Relaxed structures: Rb4BeP2

The outermost plane of Be on both faces of a (11-20) film of Rb4BeP2 was replaced by Mg, Cd or Sn. The film has 21 atoms in its cell. They relaxed, at the in-plane lattice that an earlier step gave it.

A (11-20) film of Rb4BeP2, about 9 Å thick (on the ordered crystal's own axes), relaxed in PBEsol:
21
Lattice="9.176 -0.0001 0 -3.5943 9.2752 0 0 0 18.7432" pbc="T T F"
Rb 7.358 1.453 6.378
Rb -1.777 7.822 6.378
Be -1.797 4.638 6.54
Rb 2.432 2.812 6.571
Rb 3.15 6.463 6.571
P 5.467 4.076 6.68
P 0.115 5.199 6.68
Be 0 0 9.372
P 1.926 0.518 9.372
Rb 4.921 2.033 9.372
Rb -0.393 3.309 9.372
Rb 5.975 5.966 9.372
Rb 0.66 7.242 9.372
P 3.655 8.757 9.372
P 5.467 4.076 12.063
P 0.115 5.199 12.063
Rb 2.432 2.812 12.172
Be -1.797 4.638 12.203
Rb 3.15 6.463 12.172
Rb 7.358 1.453 12.366
Rb -1.777 7.822 12.366

A (11-20) film of Rb4BeP2, about 9 Å thick (on the ordered crystal's own axes), with Mg for the outermost Be, relaxed in PBEsol:
21
Lattice="9.176 -0.0001 0 -3.5943 9.2752 0 0 0 18.9883" pbc="T T F"
Mg -1.797 4.638 6.193
Rb 2.17 2.882 6.523
Rb 3.412 6.393 6.523
Rb 7.016 0.998 6.584
Rb -1.434 8.277 6.584
P 5.271 3.702 6.743
P 0.31 5.573 6.743
Be 0 0 9.494
P 1.862 0.701 9.494
Rb 4.836 1.968 9.494
Rb -0.286 3.473 9.494
Rb 5.868 5.802 9.494
Rb 0.746 7.307 9.494
P 3.72 8.574 9.494
P 5.271 3.702 12.245
P 0.31 5.573 12.245
Rb 7.016 0.998 12.404
Rb -1.434 8.277 12.404
Rb 2.17 2.882 12.466
Rb 3.412 6.393 12.466
Mg -1.797 4.638 12.796

A (11-20) film of Rb4BeP2, about 9 Å thick (on the ordered crystal's own axes), with Cd for the outermost Be, relaxed in PBEsol:
21
Lattice="9.176 -0.0001 0 -3.5943 9.2752 0 0 0 18.9883" pbc="T T F"
Rb 2.178 2.843 6.448
Cd -1.797 4.638 6.397
Rb 3.404 6.432 6.448
Rb 7.066 1.082 6.574
Rb -1.484 8.193 6.574
P 5.211 3.721 6.713
P 0.37 5.554 6.713
Be 0 0 9.494
P 1.878 0.658 9.494
Rb 4.835 1.958 9.494
Rb -0.141 3.487 9.494
Rb 5.723 5.788 9.494
Rb 0.746 7.317 9.494
P 3.704 8.617 9.494
P 5.211 3.721 12.275
P 0.37 5.554 12.275
Rb 7.066 1.082 12.414
Rb -1.484 8.193 12.414
Rb 2.178 2.843 12.54
Rb 3.404 6.432 12.54
Cd -1.797 4.638 12.592

A (11-20) film of Rb4BeP2, about 9 Å thick (on the ordered crystal's own axes), with Sn for the outermost Be, relaxed in PBEsol:
21
Lattice="9.176 -0.0001 0 -3.5943 9.2752 0 0 0 18.9883" pbc="T T F"
Sn -1.797 4.638 5.5
Rb 7.156 1.135 6.539
Rb -1.574 8.14 6.539
Rb 2.246 2.903 6.725
Rb 3.335 6.372 6.725
P 5.477 3.859 6.942
P 0.104 5.416 6.942
Be 0 0 9.494
P 1.876 0.648 9.494
Rb 4.859 1.918 9.494
Rb -0.662 3.349 9.494
Rb 6.244 5.926 9.494
Rb 0.723 7.357 9.494
P 3.706 8.627 9.494
P 5.477 3.859 12.046
P 0.104 5.416 12.046
Rb 2.246 2.903 12.264
Rb 3.335 6.372 12.264
Rb 7.156 1.135 12.449
Rb -1.574 8.14 12.449
Sn -1.797 4.638 13.488
